Relaxed structures from a DFT study of these cases:
- the reaction Zr* + F* + C2H6(g) → Zr(C2H5)* + HF(g) at a top Zr atom (originally bonded to already come out onto the surface, 6.4 Å from its site, and has 6 F) on fluorinated monoclinic ZrO2(-111), with 18.0 F per nm²
- the reaction Zr(C2H5)* + 3 F* → Zr vacancy + ZrF3(C2H5)(g) at a top Zr atom (originally bonded to already come out onto the surface, 6.4 Å from its site, and has 6 F) on fluorinated monoclinic ZrO2(-111), with 18.0 F per nm²
- the reaction Zr* + 4 F* → Zr vacancy + ZrF4(g) at a top Zr atom (originally bonded to already come out onto the surface, 6.4 Å from its site, and has 6 F) on fluorinated monoclinic ZrO2(-111), with 18.0 F per nm²
- the reaction Zr* + 4 F* + C2H6(g) → Zr vacancy + ZrF3(C2H5)(g) + HF(g) at a top Zr atom (originally bonded to already come out onto the surface, 6.4 Å from its site, and has 6 F) on fluorinated monoclinic ZrO2(-111), with 18.0 F per nm²
- the reaction Zr* + F* + Zn(C2H5)2(g) → Zr(C2H5)* + ZnF(C2H5)(g) at a top Zr atom (originally bonded to already come out onto the surface, 6.4 Å from its site, and has 6 F) on fluorinated monoclinic ZrO2(-111), with 18.0 F per nm²
- the reaction Zr* + 4 F* + Zn(C2H5)2(g) → Zr vacancy + ZrF3(C2H5)(g) + ZnF(C2H5)(g) at a top Zr atom (originally bonded to already come out onto the surface, 6.4 Å from its site, and has 6 F) on fluorinated monoclinic ZrO2(-111), with 18.0 F per nm²
- a top Zr atom (originally bonded to already come out onto the surface, 6.4 Å from its site, and has 6 F) carrying 1 C2H5 (the surface has 1 F fewer) on fluorinated monoclinic ZrO2(-111), with 18.0 F per nm²

They can include metastable forms and reference structures, such as a clean host or a free molecule. Learned potentials proposed many of the starting structures, and made any amorphous part.

A slab (C2F47H5O48Zr36), relaxed in r2SCAN+rVV10 with the first 48 atoms held:
138
Lattice="11.9703 0 0 -4.9808 11.1149 0 0 0 30" pbc="T T F"
F 9.416 1.998 6.005
F 3.769 5.708 6.004
F -1.879 9.416 6
F 6.556 1.361 6.582
F 0.907 5.067 6.582
F 7.224 8.771 6.582
F 2.499 2.951 6.812
F 8.819 6.657 6.812
F 3.168 10.36 6.813
F -0.054 2.424 6.918
F 6.268 6.127 6.92
F 0.618 9.832 6.919
F 1.662 0.015 7.116
F 7.983 3.722 7.116
F 2.332 7.427 7.116
F 10.669 0.321 7.457
F 5.018 4.027 7.457
F -0.633 7.733 7.457
Zr 9.733 2.516 7.792
Zr 4.082 6.221 7.793
Zr -1.568 9.925 7.79
O 4.276 0.652 7.855
O -1.375 4.358 7.854
O 4.945 8.062 7.856
Zr 6.382 0.217 8.083
Zr 0.73 3.923 8.081
Zr 7.05 7.628 8.082
Zr 3.832 2.529 8.253
Zr -1.818 6.235 8.253
Zr 4.502 9.94 8.254
F 8.421 0.907 8.529
F 2.77 4.612 8.528
F -2.88 8.319 8.529
Zr 0.496 0.382 8.725
Zr 6.815 4.087 8.724
Zr 1.165 7.793 8.724
F 1.828 2.098 8.913
F 8.149 5.802 8.914
F 2.499 9.507 8.915
O 5.924 2.207 8.965
O 0.273 5.912 8.964
O 6.593 9.617 8.966
O -0.662 2.122 9.224
O 5.658 5.827 9.225
O 0.008 9.533 9.225
O 8.57 3.279 9.473
O 2.92 6.984 9.473
O -2.73 10.69 9.473
O 3.84 2.934 10.202
O -1.819 6.64 10.213
O 4.524 10.388 10.197
O 6.676 0.231 10.532
O 0.99 3.938 10.525
O 7.33 7.632 10.564
O 0.226 0.304 10.83
O 6.556 4.001 10.816
O 0.889 7.699 10.844
Zr 5.574 2.002 11.102
Zr -0.123 5.741 11.161
Zr 6.219 9.438 11.157
O 4.264 0.468 11.311
Zr -0.266 2.344 11.302
O 4.912 7.862 11.291
O -1.401 4.15 11.38
Zr 6.024 6.066 11.352
Zr 0.39 9.771 11.364
Zr 8.613 3.54 11.49
O 4.047 5.429 11.544
Zr 2.96 7.246 11.522
O 9.744 1.747 11.592
O -1.577 9.149 11.572
Zr -2.686 10.978 11.559
Zr 8.46 0.141 11.788
Zr 2.763 3.848 11.763
Zr -2.866 7.587 11.797
O 1.761 1.901 12.094
O 8.081 5.57 12.114
O 2.471 9.296 12.05
O 7.337 1.992 12.346
O 1.649 5.666 12.37
O -3.968 9.409 12.363
O 4.587 3.013 12.644
O -1.166 6.638 12.716
O 5.149 10.298 12.677
F -0.176 2.681 13.378
O 5.979 6.342 13.424
O 0.458 10.057 13.412
O 3.25 7.377 13.648
O 2.748 0.089 13.664
F 8.784 3.724 13.697
O 2.462 3.707 13.889
O -3.27 7.447 13.918
O 3.073 11.095 13.942
Zr 7.656 5.54 14.207
Zr 2.161 9.203 14.166
O 0.181 0.137 14.269
Zr 1.472 1.702 14.324
F 0.772 7.52 14.281
F 0.013 5.156 14.548
F 9.733 1.685 14.588
Zr 7.563 1.99 14.643
Zr 4.582 3.317 14.574
Zr 2.078 5.693 14.575
F 6.235 8.803 14.582
O 5.602 1.437 14.698
Zr -1.283 7.003 14.735
Zr -3.571 9.497 14.667
Zr 5.228 10.859 14.722
O 6.563 3.834 14.757
O -1.51 8.972 15.013
O 4.09 5.252 15.125
Zr -0.653 10.901 15.191
Zr 4.843 7.159 15.256
F 3.969 9.225 15.342
F 3.292 1.984 15.522
F 9.357 5.575 15.452
F 6.72 6.336 15.83
F 1.15 9.812 15.809
F 0.624 2.558 15.893
F 2.645 7.223 15.924
F -2.86 11.048 15.941
F 8.056 8.671 16.339
F 7.832 1.407 16.424
F 1.654 4.902 16.408
F -0.444 6.54 16.524
F 10.15 3.304 16.596
F 5.716 10.772 16.556
F 4.481 0.137 17.042
F 4.946 7.511 17.098
Zr -0.29 4.308 17.205
H 1.816 2.793 18.239
H -0.24 1.334 18.348
C 0.889 3.181 18.675
F -1.179 5.146 18.65
C -0.021 2.043 19.15
H -0.977 2.417 19.53
H 1.152 3.854 19.498
H 0.436 1.473 19.964

A slab (C2F47H5O48Zr36), relaxed in r2SCAN+rVV10 with the first 48 atoms held:
138
Lattice="11.9703 0 0 -4.9808 11.1149 0 0 0 30" pbc="T T F"
F 9.416 1.998 6.005
F 3.769 5.708 6.004
F -1.879 9.416 6
F 6.556 1.361 6.582
F 0.907 5.067 6.582
F 7.224 8.771 6.582
F 2.499 2.951 6.812
F 8.819 6.657 6.812
F 3.168 10.36 6.813
F -0.054 2.424 6.918
F 6.268 6.127 6.92
F 0.618 9.832 6.919
F 1.662 0.015 7.116
F 7.983 3.722 7.116
F 2.332 7.427 7.116
F 10.669 0.321 7.457
F 5.018 4.027 7.457
F -0.633 7.733 7.457
Zr 9.733 2.516 7.792
Zr 4.082 6.221 7.793
Zr -1.568 9.925 7.79
O 4.276 0.652 7.855
O -1.375 4.358 7.854
O 4.945 8.062 7.856
Zr 6.382 0.217 8.083
Zr 0.73 3.923 8.081
Zr 7.05 7.628 8.082
Zr 3.832 2.529 8.253
Zr -1.818 6.235 8.253
Zr 4.502 9.94 8.254
F 8.421 0.907 8.529
F 2.77 4.612 8.528
F -2.88 8.319 8.529
Zr 0.496 0.382 8.725
Zr 6.815 4.087 8.724
Zr 1.165 7.793 8.724
F 1.828 2.098 8.913
F 8.149 5.802 8.914
F 2.499 9.507 8.915
O 5.924 2.207 8.965
O 0.273 5.912 8.964
O 6.593 9.617 8.966
O -0.662 2.122 9.224
O 5.658 5.827 9.225
O 0.008 9.533 9.225
O 8.57 3.279 9.473
O 2.92 6.984 9.473
O -2.73 10.69 9.473
O 3.827 2.943 10.207
O -1.818 6.654 10.202
O 4.527 10.384 10.204
O 6.654 0.233 10.504
O 0.975 3.878 10.504
O 7.35 7.653 10.539
O 0.239 0.301 10.834
O 6.553 3.997 10.829
O 0.876 7.729 10.83
Zr 5.555 2.014 11.086
Zr -0.089 5.716 11.122
Zr 6.223 9.421 11.135
O 4.243 0.472 11.323
Zr -0.29 2.343 11.289
Zr 6.026 6.061 11.333
O 4.943 7.861 11.276
O -1.394 4.136 11.376
Zr 0.385 9.773 11.358
O 4.08 5.427 11.535
Zr 2.943 7.229 11.537
Zr -2.681 10.962 11.545
O 9.718 1.737 11.605
Zr 8.607 3.56 11.56
O -1.582 9.148 11.598
Zr 8.432 0.146 11.763
Zr 2.756 3.906 11.795
Zr -2.874 7.562 11.782
O 2.443 9.331 12.035
O 8.063 5.62 12.089
O 1.759 1.893 12.154
O 1.684 5.673 12.152
O 7.287 1.945 12.336
O -3.983 9.398 12.397
O 4.574 2.995 12.666
O -1.187 6.593 12.675
O 5.195 10.342 12.691
F -0.272 2.504 13.411
O 5.924 6.183 13.448
O 0.471 10.141 13.43
O 3.473 7.576 13.572
O 8.744 3.699 13.687
O -2.29 11.097 13.696
O 2.463 3.733 13.934
O -3.252 7.404 13.929
O 8.131 0.029 13.956
F 0.811 7.587 14.019
Zr 2.188 9.16 14.141
Zr 7.738 5.45 14.211
Zr 1.479 1.714 14.259
F 0.104 5.061 14.313
O 0.219 0.102 14.483
Zr 7.777 2.1 14.54
F 6.211 8.744 14.503
F 5.659 1.377 14.616
Zr 4.577 3.343 14.578
Zr -1.123 6.873 14.643
Zr -3.531 9.428 14.618
Zr 5.233 10.742 14.68
O 6.512 3.78 14.779
F 9.83 1.599 15.006
O -1.485 8.831 15.048
Zr 4.771 6.994 15.055
Zr -0.658 10.725 15.19
F 3.377 1.834 15.381
O 4.011 5.125 15.354
F 3.902 9.233 15.402
Zr 1.797 5.126 15.542
F -2.487 5.572 15.491
F 0.967 2.972 15.772
F 6.711 6.252 15.799
F 2.612 7.053 15.843
F 1.123 9.638 15.811
F -2.669 10.784 16.047
F 0.156 6.406 16.243
F 7.638 1.809 16.417
F 7.831 8.715 16.397
F 5.768 10.422 16.626
F 4.74 0.283 16.916
F 5.131 7.739 16.921
F 2.062 4.647 17.329
H 3.084 9.947 17.775
Zr 6.418 9 18.213
H 8.884 0.258 18.405
C 3.5 10.396 18.681
F -4.381 10.356 18.836
F 7.015 7.429 19.1
C 4.566 9.497 19.306
H 2.657 10.576 19.354
H 4.136 8.523 19.582
H 4.938 9.937 20.245

A slab (C2F47H5O48Zr36), relaxed in r2SCAN+rVV10 with the first 48 atoms held:
138
Lattice="11.9703 0 0 -4.9808 11.1149 0 0 0 30" pbc="T T F"
F 9.416 1.998 6.005
F 3.769 5.708 6.004
F -1.879 9.416 6
F 6.556 1.361 6.582
F 0.907 5.067 6.582
F 7.224 8.771 6.582
F 2.499 2.951 6.812
F 8.819 6.657 6.812
F 3.168 10.36 6.813
F -0.054 2.424 6.918
F 6.268 6.127 6.92
F 0.618 9.832 6.919
F 1.662 0.015 7.116
F 7.983 3.722 7.116
F 2.332 7.427 7.116
F 10.669 0.321 7.457
F 5.018 4.027 7.457
F -0.633 7.733 7.457
Zr 9.733 2.516 7.792
Zr 4.082 6.221 7.793
Zr -1.568 9.925 7.79
O 4.276 0.652 7.855
O -1.375 4.358 7.854
O 4.945 8.062 7.856
Zr 6.382 0.217 8.083
Zr 0.73 3.923 8.081
Zr 7.05 7.628 8.082
Zr 3.832 2.529 8.253
Zr -1.818 6.235 8.253
Zr 4.502 9.94 8.254
F 8.421 0.907 8.529
F 2.77 4.612 8.528
F -2.88 8.319 8.529
Zr 0.496 0.382 8.725
Zr 6.815 4.087 8.724
Zr 1.165 7.793 8.724
F 1.828 2.098 8.913
F 8.149 5.802 8.914
F 2.499 9.507 8.915
O 5.924 2.207 8.965
O 0.273 5.912 8.964
O 6.593 9.617 8.966
O -0.662 2.122 9.224
O 5.658 5.827 9.225
O 0.008 9.533 9.225
O 8.57 3.279 9.473
O 2.92 6.984 9.473
O -2.73 10.69 9.473
O 3.83 2.952 10.208
O -1.811 6.648 10.203
O 4.529 10.391 10.197
O 6.652 0.237 10.499
O 0.984 3.905 10.508
O 7.339 7.649 10.528
O 0.227 0.296 10.833
O 6.55 4.001 10.831
O 0.887 7.716 10.836
Zr 5.548 2.02 11.092
Zr -0.086 5.722 11.134
Zr 6.221 9.421 11.132
O 4.252 0.472 11.327
Zr -0.273 2.342 11.297
Zr 6.027 6.063 11.329
O 4.928 7.863 11.273
O -1.386 4.144 11.383
Zr 0.382 9.772 11.35
Zr 2.951 7.224 11.537
Zr -2.687 10.979 11.547
O 9.726 1.74 11.617
Zr 8.613 3.564 11.556
O 4.072 5.424 11.551
O -1.578 9.151 11.578
Zr 8.433 0.157 11.746
Zr 2.74 3.881 11.803
Zr -2.868 7.567 11.769
O 2.453 9.33 12.031
O 1.768 1.901 12.105
O 8.08 5.618 12.073
O 1.677 5.666 12.249
O 7.281 1.955 12.325
O -3.972 9.384 12.367
O 4.54 2.991 12.692
O -1.16 6.637 12.681
O 5.162 10.32 12.68
F -0.252 2.51 13.398
O 5.978 6.277 13.422
O 0.466 10.082 13.429
O 3.42 7.536 13.602
O 8.725 3.704 13.684
O -2.26 11.085 13.679
O 8.117 0.052 13.94
O -3.248 7.404 13.92
O 2.389 3.72 13.971
F 0.892 7.492 14.093
Zr 2.214 9.205 14.131
Zr 7.729 5.452 14.195
O 0.223 0.045 14.322
Zr 1.479 1.69 14.329
F 0.013 5.043 14.331
Zr 7.74 2.113 14.528
F 6.252 8.757 14.475
F 5.637 1.369 14.596
Zr 4.524 3.381 14.599
Zr -3.53 9.433 14.583
O 6.473 3.798 14.748
Zr -1.177 6.884 14.662
Zr 5.267 10.814 14.651
F 9.8 1.639 14.995
Zr 1.86 5.535 15.11
Zr 4.859 7.104 15.052
O -1.485 8.844 15.056
O 4.044 5.253 15.169
Zr -0.665 10.732 15.182
F 3.982 9.276 15.347
F 3.386 1.848 15.41
F 9.442 5.581 15.507
F 6.713 6.247 15.802
F 1.154 9.682 15.799
F 0.677 2.297 15.93
F 2.745 7.222 15.958
F -2.722 10.829 15.997
F 0.162 6.544 16.192
F 7.59 1.835 16.406
F 7.864 8.711 16.38
F 5.863 10.477 16.567
F 1.892 4.531 16.682
F 4.689 0.24 16.934
F 5.225 7.821 16.925
H 3.199 10.106 17.693
Zr 6.513 9.093 18.202
H 9.027 0.418 18.289
C 3.619 10.574 18.588
F -4.252 10.433 18.79
F 7.046 7.535 19.151
C 4.656 9.671 19.248
H 2.773 10.794 19.246
H 4.202 8.716 19.551
H 5.033 10.13 20.177
